Relaxed structures: P4/nmm PrOI(001) on P63/mmc MoSe2(0001)

5 cells of PrOI(001) on 9 of MoSe2(0001), with [110] along [1-100]; the film is strained by +2.6% and −1.2% in the plane and +0.8% along its normal. The learned potential PET-MAD placed the film on the substrate, for up to three pairs of terminations. DFT then relaxed up to 6 Å on each side of the interface, with the rest of the substrate held and the rest of the film rigid, and the same atoms of each slab alone.

The interface (20 I, 36 Mo, 20 O, 20 Pr and 72 Se atoms), relaxed in r2SCAN+rVV10:
168
Lattice="0 5.733 0 -14.8948 -2.8665 0 0 0 56" pbc="T T F"
Se -13.235 -1.911 6.883
Se -14.89 0.955 6.883
Se -11.58 0.955 6.883
Se -8.27 0.955 6.883
Se -4.96 0.955 6.883
Se -1.65 0.955 6.883
Se -9.925 3.822 6.883
Se -6.615 3.822 6.883
Se -3.305 3.822 6.883
Mo -14.892 -0.956 8.537
Mo -11.582 -0.956 8.537
Mo -8.272 -0.956 8.537
Mo -13.237 1.91 8.537
Mo -9.927 1.91 8.537
Mo -6.617 1.91 8.537
Mo -3.307 1.91 8.537
Mo -4.962 4.777 8.537
Mo -1.652 4.777 8.537
Se -13.237 -1.913 10.186
Se -14.892 0.954 10.186
Se -11.582 0.954 10.186
Se -8.273 0.954 10.186
Se -4.963 0.954 10.186
Se -1.653 0.954 10.186
Se -9.928 3.821 10.186
Se -6.617 3.821 10.186
Se -3.308 3.82 10.186
Se -11.585 -0.955 13.471
Se -8.275 -0.956 13.471
Se -4.965 -0.956 13.471
Se -13.24 1.911 13.471
Se -9.93 1.911 13.471
Se -6.62 1.911 13.471
Se -3.31 1.911 13.471
Se 0 1.911 13.471
Se -1.655 4.777 13.471
Mo -13.24 -1.911 15.131
Mo -9.93 -1.911 15.131
Mo -11.585 0.955 15.131
Mo -8.275 0.955 15.131
Mo -4.965 0.955 15.131
Mo -1.655 0.955 15.131
Mo -6.62 3.822 15.131
Mo -3.31 3.822 15.131
Mo 0 3.822 15.131
Se -11.585 -0.955 16.79
Se -8.275 -0.956 16.79
Se -4.965 -0.956 16.79
Se -13.24 1.911 16.79
Se -9.93 1.911 16.79
Se -6.62 1.911 16.79
Se -3.31 1.911 16.79
Se 0 1.911 16.79
Se -1.655 4.777 16.79
Se -13.24 -1.911 20.034
Se -9.93 -1.911 20.034
Se -11.585 0.955 20.034
Se -8.275 0.955 20.034
Se -4.965 0.955 20.034
Se -1.655 0.955 20.034
Se -6.62 3.822 20.034
Se -3.31 3.822 20.034
Se 0 3.822 20.034
Mo -11.585 -0.955 21.694
Mo -8.275 -0.956 21.694
Mo -4.965 -0.956 21.694
Mo -13.24 1.911 21.694
Mo -9.93 1.911 21.694
Mo -6.62 1.911 21.694
Mo -3.31 1.911 21.694
Mo 0 1.911 21.694
Mo -1.655 4.777 21.694
Se -13.24 -1.911 23.353
Se -9.93 -1.911 23.353
Se -11.585 0.955 23.353
Se -8.275 0.955 23.353
Se -4.965 0.955 23.353
Se -1.655 0.955 23.353
Se -6.62 3.822 23.353
Se -3.31 3.822 23.353
Se 0 3.822 23.353
Se -14.892 -0.933 26.611
Se -11.587 -0.933 26.612
Se -8.273 -0.932 26.611
Se -4.966 -0.934 26.613
Se -13.238 1.932 26.614
Se -9.93 1.935 26.611
Se -6.616 1.933 26.613
Se -3.311 1.934 26.611
Se -1.654 4.801 26.611
Mo -13.24 -1.891 28.271
Mo -9.93 -1.885 28.266
Mo -11.582 0.976 28.27
Mo -8.273 0.981 28.266
Mo -4.963 0.976 28.271
Mo -1.654 0.982 28.265
Mo -6.621 3.843 28.27
Mo -3.309 3.845 28.268
Mo 0.001 3.844 28.268
Se -11.586 -0.937 29.926
Se -8.277 -0.926 29.922
Se -4.966 -0.94 29.925
Se -13.238 1.926 29.924
Se -9.926 1.941 29.921
Se -6.617 1.929 29.926
Se -3.307 1.936 29.925
Se 0 1.934 29.926
Se -1.655 4.809 29.919
I -13.508 -2.339 33.517
I -10.531 0.512 33.516
I -4.573 0.526 33.517
I -7.55 3.381 33.516
I -1.593 3.371 33.516
Pr -13.509 0.516 35.397
Pr -7.551 0.517 35.397
Pr -1.593 0.517 35.397
Pr -10.53 3.383 35.397
Pr -4.572 3.383 35.397
O -12.02 -0.917 36.565
O -9.041 -0.917 36.564
O -6.062 -0.917 36.564
O -12.019 1.95 36.563
O -9.04 1.949 36.564
O -6.061 1.95 36.565
O -3.083 1.95 36.565
O -0.104 1.95 36.565
O -3.083 4.816 36.563
O -0.104 4.816 36.563
Pr -13.509 -2.35 37.734
Pr -10.53 0.517 37.734
Pr -4.572 0.517 37.734
Pr -7.551 3.384 37.734
Pr -1.593 3.383 37.734
I -13.509 0.512 39.606
I -7.551 0.512 39.606
I -1.593 0.512 39.606
I -10.53 3.378 39.606
I -4.572 3.378 39.606
I -13.51 -2.353 42.851
I -10.531 0.513 42.851
I -4.573 0.513 42.851
I -7.552 3.379 42.851
I -1.594 3.38 42.851
Pr -13.51 0.514 44.724
Pr -7.552 0.514 44.724
Pr -1.594 0.514 44.724
Pr -10.531 3.381 44.724
Pr -4.573 3.381 44.724
O -12.019 -0.922 45.929
O -9.045 -0.921 45.925
O -6.061 -0.922 45.929
O -12.024 1.946 45.925
O -9.04 1.944 45.929
O -6.066 1.946 45.925
O -3.082 1.944 45.929
O -0.108 1.946 45.925
O -3.087 4.812 45.925
O -0.103 4.811 45.929
Pr -13.513 -2.356 47.121
Pr -10.534 0.511 47.121
Pr -4.576 0.511 47.121
Pr -7.555 3.377 47.121
Pr -1.597 3.377 47.121
I -13.512 0.508 49.047
I -7.554 0.508 49.047
I -1.596 0.508 49.047
I -10.533 3.375 49.047
I -4.575 3.375 49.047

The strained slab of P4/nmm PrOI(001) alone (20 I, 20 O and 20 Pr atoms), relaxed in r2SCAN+rVV10:
60
Lattice="0 5.733 0 -14.8948 -2.8665 0 0 0 28.8" pbc="T T F"
I -13.51 -2.35 6.686
I -10.531 0.517 6.686
I -4.573 0.517 6.686
I -7.552 3.383 6.686
I -1.594 3.383 6.686
Pr -13.51 0.517 8.568
Pr -7.552 0.517 8.568
Pr -1.595 0.517 8.569
Pr -10.531 3.384 8.569
Pr -4.574 3.384 8.569
O -12.021 -0.916 9.736
O -9.042 -0.917 9.737
O -6.063 -0.916 9.736
O -12.021 1.95 9.737
O -9.042 1.95 9.736
O -6.063 1.95 9.737
O -3.084 1.95 9.737
O -0.105 1.95 9.737
O -3.084 4.816 9.737
O -0.105 4.817 9.736
Pr -13.51 -2.349 10.905
Pr -10.531 0.517 10.905
Pr -4.573 0.517 10.905
Pr -7.552 3.384 10.905
Pr -1.594 3.384 10.905
I -13.51 0.512 12.777
I -7.552 0.512 12.777
I -1.594 0.512 12.777
I -10.531 3.379 12.777
I -4.573 3.379 12.777
I -13.511 -2.353 16.022
I -10.532 0.513 16.022
I -4.574 0.513 16.022
I -7.553 3.38 16.022
I -1.595 3.38 16.022
Pr -13.511 0.515 17.895
Pr -7.553 0.515 17.895
Pr -1.595 0.515 17.895
Pr -10.532 3.381 17.895
Pr -4.574 3.381 17.895
O -12.02 -0.922 19.1
O -9.046 -0.92 19.096
O -6.062 -0.922 19.1
O -12.025 1.946 19.096
O -9.041 1.945 19.1
O -6.067 1.946 19.096
O -3.083 1.945 19.1
O -0.109 1.946 19.096
O -3.088 4.813 19.096
O -0.104 4.811 19.1
Pr -13.514 -2.356 20.292
Pr -10.534 0.511 20.292
Pr -4.577 0.511 20.292
Pr -7.556 3.377 20.292
Pr -1.598 3.378 20.292
I -13.513 0.508 22.218
I -7.555 0.508 22.218
I -1.597 0.508 22.218
I -10.534 3.375 22.218
I -4.576 3.375 22.218
